Relaxed structures: CuGa2S3Br

In CuGa2S3Br, a fraction x of the Br atoms was replaced by I. Every composition used one cell of 14 atoms with 2 of these sites, and the atoms and the lattice relaxed.

CuGa2S3Br (P1), relaxed in r2SCAN (VASP):
14
Lattice="-6.2439 1.8478 -0.014 0.0021 7.3984 -0.0005 1.0388 -3.6984 -6.5526" pbc="T T T"
Cu 1.028 0 -6.548
Cu 1.029 3.699 -6.549
S -4.809 -0.002 -5.306
S -4.807 3.697 -5.307
Ga -2.579 0.002 -4.851
Ga -2.578 3.701 -4.851
S -1.984 1.851 -3.598
S -1.983 5.55 -3.598
Ga 0.338 1.849 -3.257
Ga 0.339 5.548 -3.257
S -5.366 1.847 -2.072
S -5.365 5.546 -2.073
Br -2.533 3.699 -0.374
Br -2.532 7.399 -0.374

CuGa2S3Br (started in P1), relaxed in PBEsol (GPAW) (doubtful: it relaxed to a cell whose proportions differ from the given one's by over 8%):
{"group": "Cm", "cell": {"a": 12.442, "b": 3.705, "c": 6.591, "beta": 99.05}, "sites": [["Br", "2a", 0.207, 0, 0.0609], ["Cu", "2a", 0.003, 0, 0.0007], ["Ga", "2a", 0.0139, 0.5, 0.4962], ["Ga", "2a", 0.2683, 0, 0.7392], ["S", "2a", 0.2058, 0.5, 0.5408], ["S", "2a", 0.4509, 0.5, 0.3103], ["S", "2a", 0.4547, 0, 0.8138]]}

CuGa2S3I (P1), relaxed in r2SCAN (VASP):
14
Lattice="-6.3717 1.8691 0.034 0.001 7.4801 -0.0001 1.1108 -3.7398 -6.6161" pbc="T T T"
Cu -5.253 1.868 -6.564
Cu -5.252 5.608 -6.564
S -4.853 -0.001 -5.28
S -4.853 3.739 -5.28
Ga -2.616 0.001 -4.818
Ga -2.615 3.741 -4.818
S -1.973 1.87 -3.597
S -1.973 5.611 -3.597
Ga 0.366 1.868 -3.293
Ga 0.367 5.608 -3.293
S -5.484 1.868 -2.057
S -5.483 5.608 -2.057
I -2.592 3.743 -0.462
I -2.592 7.483 -0.462

CuGa2S3I (P1), relaxed in PBEsol (GPAW) (doubtful: it relaxed to a cell whose proportions differ from the given one's by over 8%):
14
Lattice="-6.3421 1.8697 0.0414 -0.0003 7.4778 0.0003 1.1141 -3.7392 -6.5554" pbc="T T T"
Cu -5.224 1.869 -6.507
Cu -5.224 5.608 -6.506
S -4.852 0 -5.266
S -4.852 3.739 -5.266
Ga -2.603 0 -4.771
Ga -2.603 3.739 -4.771
S -1.989 1.869 -3.503
S -1.989 5.608 -3.503
Ga 0.365 1.869 -3.257
Ga 0.365 5.608 -3.257
S -5.391 1.869 -2.005
S -5.391 5.608 -2.005
I -2.577 3.739 -0.487
I -2.577 7.478 -0.487
